Computed properties of Co7Ga (Fm-3m)

The starting structure is a guess, made by putting other elements into a known structure and scaling its cell.

We optimised the atoms and lattice with plane-wave r2SCAN in our DFT code, keeping the symmetry. For comparison we relaxed it with the hybrid HSE06 (our DFT code) and PBEsol (our DFT code).

Computing times, on virtual CPUs of a shared Intel Xeon server
Method | k-points | One run
r2SCAN (our DFT code) | 10×10×10 | 2.8 min on 1 CPU
PBEsol (our DFT code) | 10×10×10 | 84 s on 1 CPU
MS-B86bl (VASP) | 10×10×10 | not given
r2SCAN+rVV10 (our DFT code) | 10×10×10 | 1.7 min on 1 CPU
HSE12 (our DFT code) | 8×8×8 | 80 s on 16 CPUs
HSE06 (our DFT code) | 8×8×8 | 1.9 min on 16 CPUs
PBEsol+DMFT (w2dynamics) | 14×14×14 | not given
One run is the wall time to compute the 8-atom cell from scratch, at fixed geometry with those k-points, plus any analysis of its bands, orbitals and charges, which differs between methods. DMFT's k-points and times are for primitive cells, which can have fewer atoms, and one run covers its bands and all the iterations of its loop.

r2SCAN tends to overstate a metal's moments. HSE06 tends to make a metal's bands too wide and its moments too large, so a GGA is often nearer to measurement. The density of states is a broadened average over interpolated bands, and can be 20% or more from the value at the Fermi level itself. Bulk Co7Ga was computed with parallel spins. At its relaxed geometry under PBEsol, the lower of two antiparallel starts ends about 55 meV per magnetic atom higher, and no other order was tried. That test may not hold for r2SCAN, which finds much larger moments.

data_Co7Ga
_symmetry_space_group_name_H-M 'Fm-3m'
_symmetry_Int_Tables_number 225
_cell_length_a 7.1
_cell_length_b 7.1
_cell_length_c 7.1
_cell_angle_alpha 90
_cell_angle_beta 90
_cell_angle_gamma 90
loop_
_atom_site_label
_atom_site_fract_x
_atom_site_fract_y
_atom_site_fract_z
Co1 0 0 0
Co2 0 0.25 0.25
Ga1 0 0 0.5

Formation energy (eV/atom): r2SCAN gives −0.025, HSE06 gives −0.181, PBEsol gives −0.010
Spin moment per atom (μB): r2SCAN gives 1.49, HSE06 gives 1.52, PBEsol gives 1.24
Volume per atom (Å³): r2SCAN gives 11.18, HSE06 gives 11.67, PBEsol gives 10.69
Bulk modulus (GPa): PBEsol gives 222
Density of states at E_F (states/eV per atom): r2SCAN gives 0.75, HSE06 gives 0.40, PBEsol gives 1.44
Shear modulus (GPa): PBEsol gives 85

It has no band gap in r2SCAN, and the states at the Fermi level are mainly Co d. It has none in HSE06 either. Dynamical mean-field theory (PBEsol+DMFT in w2dynamics; U = 7.3 eV and J = 0.88 eV on Co d) describes the paramagnet at 600 K. Such results depend on U and J. The paramagnet is a Fermi liquid. It has a mass enhancement of 2.2 and unscreened d moments of up to 0.8 μB.

At 0 K, r2SCAN finds no imaginary vibration at the zone centre.